Relaxed surfaces of Cu3Pt3Ru4Ir2O24 (P2)

Miller indices refer to the conventional cell with roughly a = 13.6 Å, b = 5.5 Å, c = 5.0 Å, beta = 90.0°. A slab's termination, or an adsorbate's site, needn't be the most stable one. Unless it was free, the lattice is the bulk crystal's, which may come from another functional.

A (210) slab (12 Cu, 8 Ir, 96 O, 12 Pt and 16 Ru atoms), relaxed in r2SCAN with the first 56 atoms held:
144
Lattice="5.0773 0 0 -0.626 34.515 0 0 0 23.0109" pbc="T T F"
O 0.678 4.413 9.861
O 0.365 21.671 9.861
Cu 2.414 0.327 10.035
Cu 2.101 17.584 10.035
Pt 4.843 6.201 10.203
Pt 4.53 23.458 10.203
O 1.502 2.047 10.298
O 1.189 19.305 10.298
O 3.14 10.579 10.368
O 2.827 27.836 10.368
O 0.43 16.638 10.542
O 0.117 33.895 10.542
O 3.982 7.928 10.633
O 3.669 25.186 10.633
Ir 2.361 3.759 10.711
Ir 2.048 21.017 10.711
Ru 4.831 9.654 10.861
Ru 4.518 26.911 10.861
O 3.175 5.484 11.021
O 2.862 22.741 11.021
O 1.323 14.026 11.055
O 1.01 31.283 11.055
O 4.045 2.809 11.218
O 3.732 20.066 11.218
O 0.642 11.343 11.32
O 0.329 28.6 11.32
Cu 2.31 7.271 11.476
Cu 4.748 13.075 11.535
Cu 1.997 24.528 11.476
Cu 4.435 30.333 11.535
O 1.369 9.038 11.722
O 1.056 26.296 11.722
O 3.369 0.254 11.82
O 3.056 17.512 11.82
O 0.681 6.265 11.966
O 3.898 14.877 12.003
O 0.368 23.523 11.966
O 3.585 32.135 12.003
Ru 2.254 10.725 12.17
Ru 1.941 27.983 12.17
Ru 4.671 16.572 12.286
Ru 4.358 33.829 12.286
O 3.114 12.439 12.435
O 2.801 29.696 12.435
O 1.554 3.772 12.459
O 1.241 21.029 12.459
O 0.811 1.062 12.743
O 3.925 9.815 12.66
O 0.498 18.319 12.743
O 3.612 27.072 12.66
Pt 2.217 14.166 12.824
Pt 1.904 31.423 12.824
Pt 4.964 2.847 13.034
Pt 4.651 20.105 13.034
O 1.28 15.941 13.117
O 0.967 33.198 13.117
O 1.757 5.856 7.011
O 1.444 23.113 7.012
Cu 1.849 4.094 7.612
O 2.559 8.794 7.554
O 3.047 13.977 7.589
Cu 1.536 21.351 7.612
O 2.246 26.051 7.554
O 2.734 31.235 7.589
O 0.535 2.825 7.721
O 3.72 11.325 7.682
O 0.222 20.082 7.721
O 3.407 28.582 7.682
Ru 2.49 7.091 8.053
Ru 4.484 12.912 8.118
Ru 2.177 24.348 8.053
Ru 4.171 30.17 8.118
O 1.493 0.091 8.256
O 1.18 17.349 8.256
O 4.097 6.363 8.387
Pt 2.038 10.526 8.446
O 0.426 14.703 8.402
O 3.784 23.621 8.387
Pt 1.725 27.783 8.446
O 0.113 31.961 8.402
O 1.196 12.328 8.753
Pt 4.648 16.506 8.789
O 0.883 29.586 8.753
Pt 4.335 33.763 8.789
O 3.199 3.646 8.932
O 2.886 20.903 8.932
O 4.021 0.961 9.035
O 3.708 18.218 9.035
O 0.448 9.649 9.151
O 0.135 26.906 9.151
Ru 2.074 14.128 9.251
Ru 1.761 31.385 9.251
Ir 4.896 2.664 9.404
Ir 4.583 19.921 9.404
O 2.891 15.793 9.525
O 2.578 33.051 9.525
O 1.486 7.087 9.597
O 1.173 24.344 9.597
O 3.721 13.155 9.783
O 3.408 30.412 9.783
O 3.302 7.187 13.208
O 2.989 24.444 13.208
O 0.514 13.263 13.446
O 0.201 30.521 13.446
O 4.077 4.55 13.502
O 3.764 21.807 13.502
Ru 2.508 0.462 13.629
Ru 2.195 17.719 13.629
Ir -0.105 6.257 13.762
Ir -0.418 23.514 13.762
O 3.304 2.148 13.941
O 1.522 10.682 13.874
O 2.991 19.406 13.941
O 1.209 27.94 13.874
O 3.844 16.718 14.074
O 3.531 33.975 14.074
O 0.744 8.015 14.178
O 0.431 25.273 14.178
Cu 2.366 3.91 14.289
Cu 2.053 21.167 14.289
Pt -0.096 9.819 14.567
O 2.965 14.009 14.642
Pt -0.409 27.076 14.567
O 2.652 31.266 14.642
O 0.79 3.002 14.734
O 1.549 5.694 14.65
O 0.477 20.26 14.734
O 1.236 22.952 14.65
Ir 2.539 7.427 14.926
Ir 2.226 24.685 14.926
Ru 4.568 13.254 14.966
Ru 4.255 30.511 14.966
O 1.735 0.283 15.251
Cu 0.143 16.241 15.338
O 1.422 17.541 15.251
Cu -0.17 33.499 15.338
O 3.323 9.04 15.354
O 3.01 26.297 15.354
O 4.041 6.397 15.457
O 4.499 11.561 15.486
O 3.728 23.655 15.457
O 4.186 28.819 15.486
O 0.196 14.503 16.009
O -0.117 31.761 16.009

A (210) slab (12 Cu, 8 Ir, 96 O, 12 Pt and 16 Ru atoms), relaxed in r2SCAN with the first 86 atoms held:
144
Lattice="5.0773 0 0 -0.626 34.515 0 0 0 23.0109" pbc="T T F"
O 1.757 5.856 5.762
O 1.444 23.113 5.762
O 2.559 8.794 6.304
O 3.047 13.977 6.339
O 2.246 26.051 6.304
O 2.734 31.235 6.339
Cu 1.849 4.094 6.362
O 3.72 11.325 6.432
Cu 1.536 21.351 6.362
O 3.407 28.582 6.432
O 0.535 2.825 6.471
O 0.222 20.082 6.471
Ru 2.49 7.091 6.803
Ru 2.177 24.348 6.803
Ru 4.484 12.912 6.868
Ru 4.171 30.17 6.868
O 1.493 0.091 7.006
O 1.18 17.349 7.006
O 4.097 6.363 7.137
O 3.784 23.621 7.137
Pt 2.038 10.526 7.196
O 0.426 14.703 7.152
Pt 1.725 27.783 7.196
O 0.113 31.961 7.152
O 1.196 12.328 7.503
Pt 4.648 16.506 7.539
O 0.883 29.586 7.503
Pt 4.335 33.763 7.539
O 3.199 3.646 7.682
O 2.886 20.903 7.682
O 4.021 0.961 7.785
O 3.708 18.218 7.785
O 0.448 9.649 7.901
O 0.135 26.906 7.901
Ru 2.074 14.128 8.001
Ru 1.761 31.385 8.001
Ir 4.896 2.664 8.154
Ir 4.583 19.921 8.154
O 1.486 7.087 8.347
O 2.891 15.793 8.275
O 1.173 24.344 8.347
O 2.578 33.051 8.275
O 3.721 13.155 8.533
O 3.408 30.412 8.533
O 0.678 4.413 8.611
O 0.365 21.671 8.611
Cu 2.414 0.327 8.785
Cu 2.101 17.584 8.785
O 1.502 2.047 9.048
Pt 4.843 6.201 8.953
O 1.189 19.305 9.048
Pt 4.53 23.458 8.953
O 3.14 10.579 9.118
O 2.827 27.836 9.118
O 0.43 16.638 9.292
O 0.117 33.895 9.292
O 3.982 7.928 9.383
O 3.669 25.186 9.383
Ir 2.361 3.759 9.461
Ir 2.048 21.017 9.461
Ru 4.831 9.654 9.611
Ru 4.518 26.911 9.611
O 3.175 5.484 9.771
O 1.323 14.026 9.805
O 2.862 22.741 9.771
O 1.01 31.283 9.805
O 4.045 2.809 9.968
O 3.732 20.066 9.968
O 0.642 11.343 10.07
O 0.329 28.6 10.07
Cu 2.31 7.271 10.226
Cu 1.997 24.528 10.226
Cu 4.748 13.075 10.285
Cu 4.435 30.333 10.285
O 1.369 9.038 10.472
O 1.056 26.296 10.472
O 3.369 0.254 10.57
O 3.056 17.512 10.57
O 0.681 6.265 10.716
O 0.368 23.523 10.716
O 3.898 14.877 10.753
O 3.585 32.135 10.753
Ru 2.254 10.725 10.92
Ru 1.941 27.983 10.92
Ru 4.671 16.572 11.036
Ru 4.358 33.829 11.036
O 1.573 3.768 11.165
O 1.26 21.026 11.165
O 3.837 9.81 11.314
O 3.159 12.433 11.253
O 3.524 27.067 11.314
O 2.846 29.691 11.253
O 0.877 1.057 11.494
O 0.564 18.315 11.494
Pt 2.22 14.164 11.572
Pt 1.907 31.421 11.572
Pt -0.039 2.839 11.837
Pt -0.352 20.097 11.837
O 3.339 7.183 11.967
O 1.281 15.904 11.965
O 3.026 24.44 11.967
O 0.968 33.162 11.965
O 0.532 13.25 12.198
O 0.219 30.508 12.198
O 4.132 4.542 12.274
O 3.819 21.799 12.274
Ru 2.544 0.457 12.4
Ru 2.231 17.715 12.4
Ir -0.066 6.255 12.524
Ir -0.379 23.512 12.524
O 1.536 10.674 12.631
O 1.223 27.931 12.631
O 3.364 2.143 12.726
O 3.051 19.401 12.726
O 3.879 16.714 12.832
O 3.566 33.972 12.832
Cu 2.434 3.915 13.044
O 0.793 8.013 12.953
Cu 2.121 21.172 13.044
O 0.48 25.271 12.953
O 1.599 5.696 13.397
Pt -0.014 9.799 13.408
O 2.977 14.026 13.39
O 1.286 22.954 13.397
Pt -0.327 27.057 13.408
O 2.664 31.284 13.39
O 0.877 3.008 13.516
O 0.564 20.265 13.516
Ir 2.589 7.43 13.692
Ru 4.564 13.222 13.693
Ir 2.276 24.687 13.692
Ru 4.251 30.48 13.693
O 1.761 0.293 14.019
O 1.448 17.55 14.019
O 3.404 9.028 14.121
Cu 0.203 16.218 14.083
O 3.091 26.286 14.121
Cu -0.11 33.476 14.083
O 4.087 6.392 14.218
O 3.774 23.649 14.218
O 4.541 11.55 14.273
O 4.228 28.807 14.273
O 0.187 14.471 14.745
O -0.126 31.728 14.745

A (210) slab with H2O added as an adsorbate (12 Cu, 2 H, 8 Ir, 97 O, 12 Pt and 16 Ru atoms, net moment 0.3 μB), relaxed in r2SCAN with the first 88 atoms held:
147
Lattice="5.0773 0 0 -0.626 34.515 0 0 0 23.0109" pbc="T T F"
O 0.196 14.503 5.751
O -0.117 31.761 5.751
O 4.041 6.397 6.304
O 4.499 11.561 6.275
O 3.728 23.655 6.304
O 4.186 28.819 6.275
O 3.323 9.04 6.407
Cu 0.143 16.241 6.423
O 3.01 26.297 6.407
Cu -0.17 33.499 6.423
O 1.735 0.283 6.51
O 1.422 17.541 6.51
Ir 2.539 7.427 6.835
Ru 4.568 13.254 6.795
Ir 2.226 24.685 6.835
Ru 4.255 30.511 6.795
O 0.79 3.002 7.027
O 0.477 20.26 7.027
O 1.549 5.694 7.11
O 2.965 14.009 7.119
O 1.236 22.952 7.11
O 2.652 31.266 7.119
Pt -0.096 9.819 7.194
Pt -0.409 27.076 7.194
Cu 2.366 3.91 7.472
Cu 2.053 21.167 7.472
O 0.744 8.015 7.583
O 0.431 25.273 7.583
O 3.844 16.718 7.687
O 3.531 33.975 7.687
O 3.304 2.148 7.82
O 2.991 19.406 7.82
O 1.522 10.682 7.887
O 1.209 27.94 7.887
Ir -0.105 6.257 7.999
Ir -0.418 23.514 7.999
Ru 2.508 0.462 8.132
Ru 2.195 17.719 8.132
O 4.077 4.55 8.259
O 0.514 13.263 8.315
O 3.764 21.807 8.259
O 0.201 30.521 8.315
O 3.302 7.187 8.553
O 1.28 15.941 8.644
O 2.989 24.444 8.553
O 0.967 33.198 8.644
Pt 4.964 2.847 8.727
Pt 4.651 20.105 8.727
Pt 2.217 14.166 8.937
Pt 1.904 31.423 8.937
O 0.811 1.062 9.018
O 0.498 18.319 9.018
O 3.925 9.815 9.101
O 3.612 27.072 9.101
O 1.554 3.772 9.302
O 3.114 12.439 9.326
O 1.241 21.029 9.302
O 2.801 29.696 9.326
Ru 4.671 16.572 9.475
Ru 4.358 33.829 9.475
Ru 2.254 10.725 9.591
Ru 1.941 27.983 9.591
O 0.681 6.265 9.795
O 3.898 14.877 9.757
O 0.368 23.523 9.795
O 3.585 32.135 9.757
O 3.369 0.254 9.941
O 3.056 17.512 9.941
O 1.369 9.038 10.039
O 1.056 26.296 10.039
Cu 4.748 13.075 10.226
Cu 4.435 30.333 10.226
Cu 2.31 7.271 10.285
Cu 1.997 24.528 10.285
O 0.642 11.343 10.441
O 0.329 28.6 10.441
O 4.045 2.809 10.543
O 3.732 20.066 10.543
O 3.175 5.484 10.74
O 1.323 14.026 10.706
O 2.862 22.741 10.74
O 1.01 31.283 10.706
Ru 4.831 9.654 10.9
Ru 4.518 26.911 10.9
Ir 2.361 3.759 11.05
Ir 2.048 21.017 11.05
O 3.982 7.928 11.128
O 3.669 25.186 11.128
O 0.149 33.867 11.098
O 0.415 16.623 11.219
O 3.237 10.561 11.287
O 2.924 27.816 11.285
O 1.44 2.071 11.522
O 1.128 19.324 11.511
Pt 4.859 6.2 11.552
Pt 4.546 23.459 11.552
Cu 2.37 0.336 11.779
Cu 2.033 17.58 11.787
O 0.711 4.451 11.972
O 3.689 13.136 11.979
O 0.4 21.712 11.968
O 3.363 30.39 11.988
O 1.489 7.109 12.172
O 2.865 15.769 12.171
O 1.174 24.37 12.17
O 2.562 33.037 12.266
Ir 4.869 2.687 12.389
Ir 4.562 19.949 12.383
Ru 2.043 14.113 12.499
Ru 1.727 31.375 12.523
O 0.427 9.647 12.613
O 0.11 26.906 12.612
O 3.998 0.969 12.725
O 3.672 18.233 12.685
O 3.175 3.659 12.84
O 2.857 20.916 12.836
O 1.145 12.317 13.025
Pt 4.6 16.503 12.958
O 0.826 29.577 13.029
Pt 4.306 33.75 12.98
O 0.389 14.698 13.342
O 4.1 6.373 13.369
Pt 1.947 10.536 13.413
O 3.785 23.634 13.369
Pt 1.626 27.794 13.418
O 0.064 31.941 13.35
O 1.453 0.062 13.509
O 1.165 17.358 13.543
Ru 4.45 12.905 13.65
Ru 2.497 7.108 13.709
Ru 2.18 24.364 13.709
Ru 4.118 30.155 13.665
O 0.493 2.85 14.077
O 3.628 11.342 14.094
O 0.166 20.125 14.071
O 3.315 28.577 14.094
Cu 1.816 4.117 14.16
O 2.529 8.801 14.238
O 2.985 13.979 14.22
Cu 1.506 21.375 14.157
O 2.204 26.055 14.242
O 2.686 31.22 14.192
H 2.655 16.863 14.468
O 3.527 16.456 14.744
O 1.757 5.884 14.756
H 3.305 15.478 14.782
O 1.439 23.14 14.757

A (210) slab with H2O added as an adsorbate (12 Cu, 2 H, 8 Ir, 97 O, 12 Pt and 16 Ru atoms, net moment 0.7 μB), relaxed in r2SCAN with the first 86 atoms held:
147
Lattice="5.0773 0 0 -0.626 34.515 0 0 0 23.0109" pbc="T T F"
O 1.757 5.856 5.762
O 1.444 23.113 5.762
O 2.559 8.794 6.304
O 3.047 13.977 6.339
O 2.246 26.051 6.304
O 2.734 31.235 6.339
Cu 1.849 4.094 6.362
O 3.72 11.325 6.432
Cu 1.536 21.351 6.362
O 3.407 28.582 6.432
O 0.535 2.825 6.471
O 0.222 20.082 6.471
Ru 2.49 7.091 6.803
Ru 2.177 24.348 6.803
Ru 4.484 12.912 6.868
Ru 4.171 30.17 6.868
O 1.493 0.091 7.006
O 1.18 17.349 7.006
O 4.097 6.363 7.137
O 3.784 23.621 7.137
Pt 2.038 10.526 7.196
O 0.426 14.703 7.152
Pt 1.725 27.783 7.196
O 0.113 31.961 7.152
O 1.196 12.328 7.503
Pt 4.648 16.506 7.539
O 0.883 29.586 7.503
Pt 4.335 33.763 7.539
O 3.199 3.646 7.682
O 2.886 20.903 7.682
O 4.021 0.961 7.785
O 3.708 18.218 7.785
O 0.448 9.649 7.901
O 0.135 26.906 7.901
Ru 2.074 14.128 8.001
Ru 1.761 31.385 8.001
Ir 4.896 2.664 8.154
Ir 4.583 19.921 8.154
O 1.486 7.087 8.347
O 2.891 15.793 8.275
O 1.173 24.344 8.347
O 2.578 33.051 8.275
O 3.721 13.155 8.533
O 3.408 30.412 8.533
O 0.678 4.413 8.611
O 0.365 21.671 8.611
Cu 2.414 0.327 8.785
Cu 2.101 17.584 8.785
O 1.502 2.047 9.048
Pt 4.843 6.201 8.953
O 1.189 19.305 9.048
Pt 4.53 23.458 8.953
O 3.14 10.579 9.118
O 2.827 27.836 9.118
O 0.43 16.638 9.292
O 0.117 33.895 9.292
O 3.982 7.928 9.383
O 3.669 25.186 9.383
Ir 2.361 3.759 9.461
Ir 2.048 21.017 9.461
Ru 4.831 9.654 9.611
Ru 4.518 26.911 9.611
O 3.175 5.484 9.771
O 1.323 14.026 9.805
O 2.862 22.741 9.771
O 1.01 31.283 9.805
O 4.045 2.809 9.968
O 3.732 20.066 9.968
O 0.642 11.343 10.07
O 0.329 28.6 10.07
Cu 2.31 7.271 10.226
Cu 1.997 24.528 10.226
Cu 4.748 13.075 10.285
Cu 4.435 30.333 10.285
O 1.369 9.038 10.472
O 1.056 26.296 10.472
O 3.369 0.254 10.57
O 3.056 17.512 10.57
O 0.681 6.265 10.716
O 0.368 23.523 10.716
O 3.898 14.877 10.753
O 3.585 32.135 10.753
Ru 2.254 10.725 10.92
Ru 1.941 27.983 10.92
Ru 4.671 16.572 11.036
Ru 4.358 33.829 11.036
O 1.577 3.769 11.164
O 1.26 21.026 11.165
O 3.835 9.83 11.296
O 3.163 12.434 11.258
O 3.521 27.073 11.31
O 2.846 29.692 11.253
O 0.878 1.059 11.497
O 0.564 18.314 11.497
Pt 2.22 14.161 11.573
Pt 1.907 31.422 11.572
Pt -0.033 2.842 11.839
Pt -0.352 20.097 11.837
O 3.411 7.244 11.999
O 1.281 15.903 11.966
O 3.033 24.454 11.967
O 0.969 33.162 11.964
O 0.533 13.245 12.198
O 0.219 30.508 12.199
O 4.14 4.552 12.296
O 3.817 21.802 12.272
Ru 2.545 0.458 12.401
Ru 2.232 17.715 12.401
Ir -0.054 6.262 12.52
Ir -0.377 23.516 12.526
O 1.524 10.677 12.628
O 1.226 27.935 12.635
O 3.37 2.144 12.728
O 3.052 19.399 12.725
O 3.879 16.709 12.833
O 3.568 33.972 12.832
O 0.834 8.017 12.915
Cu 2.448 3.908 13.043
Cu 2.12 21.179 13.037
O 0.491 25.271 12.956
O 1.632 5.691 13.374
Pt 0.016 9.773 13.439
O 2.98 14.022 13.39
O 1.291 22.969 13.382
Pt -0.314 27.057 13.421
O 2.665 31.284 13.39
O 0.891 3.011 13.516
O 0.565 20.273 13.516
Ir 2.591 7.397 13.717
Ru 4.563 13.206 13.691
Ir 2.292 24.701 13.703
Ru 4.252 30.482 13.695
O 1.768 0.288 14.022
O 1.449 17.547 14.021
O 3.413 9.038 14.107
Cu 0.211 16.208 14.077
O 3.103 26.295 14.134
Cu -0.109 33.475 14.081
O 3.774 23.65 14.222
O 4.199 6.464 14.281
O 4.551 11.537 14.288
O 4.231 28.81 14.276
O 0.186 14.458 14.74
O -0.121 31.728 14.747
H 0.599 7.061 15.313
O 1.486 7.423 15.571
H 1.323 8.347 15.81

A (210) slab (12 Cu, 8 Ir, 96 O, 12 Pt and 16 Ru atoms), relaxed in r2SCAN with the first 88 atoms held:
144
Lattice="5.0773 0 0 -0.626 34.515 0 0 0 23.0109" pbc="T T F"
O 0.196 14.503 5.751
O -0.117 31.761 5.751
O 4.041 6.397 6.304
O 4.499 11.561 6.275
O 3.728 23.655 6.304
O 4.186 28.819 6.275
O 3.323 9.04 6.407
Cu 0.143 16.241 6.423
O 3.01 26.297 6.407
Cu -0.17 33.499 6.423
O 1.735 0.283 6.51
O 1.422 17.541 6.51
Ir 2.539 7.427 6.835
Ru 4.568 13.254 6.795
Ir 2.226 24.685 6.835
Ru 4.255 30.511 6.795
O 0.79 3.002 7.027
O 0.477 20.26 7.027
O 1.549 5.694 7.11
O 2.965 14.009 7.119
O 1.236 22.952 7.11
O 2.652 31.266 7.119
Pt -0.096 9.819 7.194
Pt -0.409 27.076 7.194
Cu 2.366 3.91 7.472
Cu 2.053 21.167 7.472
O 0.744 8.015 7.583
O 0.431 25.273 7.583
O 3.844 16.718 7.687
O 3.531 33.975 7.687
O 3.304 2.148 7.82
O 2.991 19.406 7.82
O 1.522 10.682 7.887
O 1.209 27.94 7.887
Ir -0.105 6.257 7.999
Ir -0.418 23.514 7.999
Ru 2.508 0.462 8.132
Ru 2.195 17.719 8.132
O 4.077 4.55 8.259
O 0.514 13.263 8.315
O 3.764 21.807 8.259
O 0.201 30.521 8.315
O 3.302 7.187 8.553
O 1.28 15.941 8.644
O 2.989 24.444 8.553
O 0.967 33.198 8.644
Pt 4.964 2.847 8.727
Pt 4.651 20.105 8.727
Pt 2.217 14.166 8.937
Pt 1.904 31.423 8.937
O 0.811 1.062 9.018
O 0.498 18.319 9.018
O 3.925 9.815 9.101
O 3.612 27.072 9.101
O 1.554 3.772 9.302
O 3.114 12.439 9.326
O 1.241 21.029 9.302
O 2.801 29.696 9.326
Ru 4.671 16.572 9.475
Ru 4.358 33.829 9.475
Ru 2.254 10.725 9.591
Ru 1.941 27.983 9.591
O 0.681 6.265 9.795
O 3.898 14.877 9.757
O 0.368 23.523 9.795
O 3.585 32.135 9.757
O 3.369 0.254 9.941
O 3.056 17.512 9.941
O 1.369 9.038 10.039
O 1.056 26.296 10.039
Cu 4.748 13.075 10.226
Cu 4.435 30.333 10.226
Cu 2.31 7.271 10.285
Cu 1.997 24.528 10.285
O 0.642 11.343 10.441
O 0.329 28.6 10.441
O 4.045 2.809 10.543
O 3.732 20.066 10.543
O 3.175 5.484 10.74
O 1.323 14.026 10.706
O 2.862 22.741 10.74
O 1.01 31.283 10.706
Ru 4.831 9.654 10.9
Ru 4.518 26.911 10.9
Ir 2.361 3.759 11.05
Ir 2.048 21.017 11.05
O 3.982 7.928 11.128
O 3.669 25.186 11.128
O 0.463 16.607 11.098
O 0.148 33.867 11.099
O 3.236 10.558 11.284
O 2.924 27.816 11.285
O 1.441 2.071 11.521
O 1.127 19.328 11.521
Pt 4.859 6.2 11.552
Pt 4.546 23.458 11.552
Cu 2.369 0.336 11.78
Cu 2.057 17.593 11.777
O 0.711 4.45 11.972
O 3.677 13.131 11.988
O 0.398 21.708 11.972
O 3.363 30.39 11.988
O 1.489 7.108 12.172
O 1.175 24.366 12.172
O 2.875 15.777 12.266
O 2.562 33.037 12.265
Ir 4.869 2.686 12.388
Ir 4.557 19.944 12.389
Ru 2.04 14.115 12.523
Ru 1.727 31.375 12.523
O 0.423 9.646 12.612
O 0.111 26.905 12.612
O 3.997 0.969 12.725
O 3.687 18.226 12.724
O 3.175 3.66 12.84
O 2.862 20.915 12.84
O 1.139 12.316 13.028
Pt 4.62 16.491 12.978
O 0.827 29.576 13.03
Pt 4.306 33.75 12.979
O 0.377 14.681 13.349
O 0.064 31.941 13.35
O 4.1 6.375 13.369
Pt 1.939 10.533 13.418
O 3.786 23.631 13.37
Pt 1.628 27.793 13.416
O 1.453 0.062 13.509
O 1.141 17.318 13.506
Ru 2.494 7.104 13.711
Ru 4.431 12.894 13.664
Ru 2.182 24.363 13.709
Ru 4.119 30.155 13.664
O 0.493 2.845 14.077
O 3.629 11.315 14.092
O 0.181 20.107 14.077
O 3.316 28.577 14.092
Cu 1.815 4.11 14.161
O 2.513 8.794 14.245
O 2.998 13.959 14.192
Cu 1.506 21.373 14.161
O 2.206 26.055 14.241
O 2.686 31.221 14.192
O 1.758 5.877 14.757
O 1.444 23.139 14.758

A (210) slab with NH3 added as an adsorbate (12 Cu, 3 H, 8 Ir, 1 N, 96 O, 12 Pt and 16 Ru atoms, net moment 0.4 μB), relaxed in r2SCAN with the first 88 atoms held:
148
Lattice="5.0773 0 0 -0.626 34.515 0 0 0 23.0109" pbc="T T F"
O 0.196 14.503 5.751
O -0.117 31.761 5.751
O 4.041 6.397 6.304
O 4.499 11.561 6.275
O 3.728 23.655 6.304
O 4.186 28.819 6.275
O 3.323 9.04 6.407
Cu 0.143 16.241 6.423
O 3.01 26.297 6.407
Cu -0.17 33.499 6.423
O 1.735 0.283 6.51
O 1.422 17.541 6.51
Ir 2.539 7.427 6.835
Ru 4.568 13.254 6.795
Ir 2.226 24.685 6.835
Ru 4.255 30.511 6.795
O 0.79 3.002 7.027
O 0.477 20.26 7.027
O 1.549 5.694 7.11
O 2.965 14.009 7.119
O 1.236 22.952 7.11
O 2.652 31.266 7.119
Pt -0.096 9.819 7.194
Pt -0.409 27.076 7.194
Cu 2.366 3.91 7.472
Cu 2.053 21.167 7.472
O 0.744 8.015 7.583
O 0.431 25.273 7.583
O 3.844 16.718 7.687
O 3.531 33.975 7.687
O 3.304 2.148 7.82
O 2.991 19.406 7.82
O 1.522 10.682 7.887
O 1.209 27.94 7.887
Ir -0.105 6.257 7.999
Ir -0.418 23.514 7.999
Ru 2.508 0.462 8.132
Ru 2.195 17.719 8.132
O 4.077 4.55 8.259
O 0.514 13.263 8.315
O 3.764 21.807 8.259
O 0.201 30.521 8.315
O 3.302 7.187 8.553
O 1.28 15.941 8.644
O 2.989 24.444 8.553
O 0.967 33.198 8.644
Pt 4.964 2.847 8.727
Pt 4.651 20.105 8.727
Pt 2.217 14.166 8.937
Pt 1.904 31.423 8.937
O 0.811 1.062 9.018
O 0.498 18.319 9.018
O 3.925 9.815 9.101
O 3.612 27.072 9.101
O 1.554 3.772 9.302
O 3.114 12.439 9.326
O 1.241 21.029 9.302
O 2.801 29.696 9.326
Ru 4.671 16.572 9.475
Ru 4.358 33.829 9.475
Ru 2.254 10.725 9.591
Ru 1.941 27.983 9.591
O 0.681 6.265 9.795
O 3.898 14.877 9.757
O 0.368 23.523 9.795
O 3.585 32.135 9.757
O 3.369 0.254 9.941
O 3.056 17.512 9.941
O 1.369 9.038 10.039
O 1.056 26.296 10.039
Cu 4.748 13.075 10.226
Cu 4.435 30.333 10.226
Cu 2.31 7.271 10.285
Cu 1.997 24.528 10.285
O 0.642 11.343 10.441
O 0.329 28.6 10.441
O 4.045 2.809 10.543
O 3.732 20.066 10.543
O 3.175 5.484 10.74
O 1.323 14.026 10.706
O 2.862 22.741 10.74
O 1.01 31.283 10.706
Ru 4.831 9.654 10.9
Ru 4.518 26.911 10.9
Ir 2.361 3.759 11.05
Ir 2.048 21.017 11.05
O 3.982 7.928 11.128
O 3.669 25.186 11.128
O 0.461 16.61 11.098
O 0.094 33.87 11.207
O 3.237 10.558 11.285
O 2.925 27.818 11.287
O 1.44 2.067 11.516
O 1.127 19.328 11.522
Pt 4.859 6.202 11.553
Pt 4.546 23.457 11.553
Cu 2.34 0.316 11.789
Cu 2.056 17.593 11.78
O 0.715 4.457 11.973
O 3.675 13.133 11.988
O 0.398 21.708 11.972
O 3.375 30.396 11.978
O 1.487 7.113 12.171
O 1.175 24.364 12.173
O 2.55 33.029 12.198
O 2.874 15.78 12.265
Ir 4.874 2.694 12.382
Ir 4.556 19.944 12.388
Ru 2.04 14.118 12.523
Ru 1.73 31.37 12.509
O 0.423 9.649 12.613
O 0.112 26.898 12.613
O 3.985 0.976 12.682
O 3.685 18.227 12.725
O 3.17 3.661 12.837
O 2.862 20.916 12.84
O 1.139 12.32 13.029
Pt 4.619 16.493 12.98
O 0.834 29.565 13.016
Pt 4.291 33.762 12.979
O 4.098 6.377 13.37
Pt 1.939 10.537 13.419
O 0.377 14.683 13.35
O 3.787 23.629 13.37
Pt 1.634 27.784 13.412
O 0.08 31.949 13.367
O 1.14 17.32 13.509
O 1.474 0.111 13.551
Ru 4.132 30.143 13.646
Ru 2.494 7.11 13.709
Ru 4.431 12.898 13.664
Ru 2.182 24.359 13.711
O 0.47 2.861 14.085
Cu 1.804 4.127 14.143
O 3.627 11.32 14.095
O 0.179 20.104 14.078
O 3.327 28.572 14.088
O 2.516 8.8 14.245
O 2.998 13.963 14.193
Cu 1.503 21.369 14.16
O 2.206 26.051 14.247
O 2.675 31.199 14.205
H 2.376 34.139 14.559
O 1.754 5.886 14.76
O 1.446 23.134 14.761
N 3.339 33.833 14.795
H 3.289 32.902 15.202
H 3.793 34.501 15.409
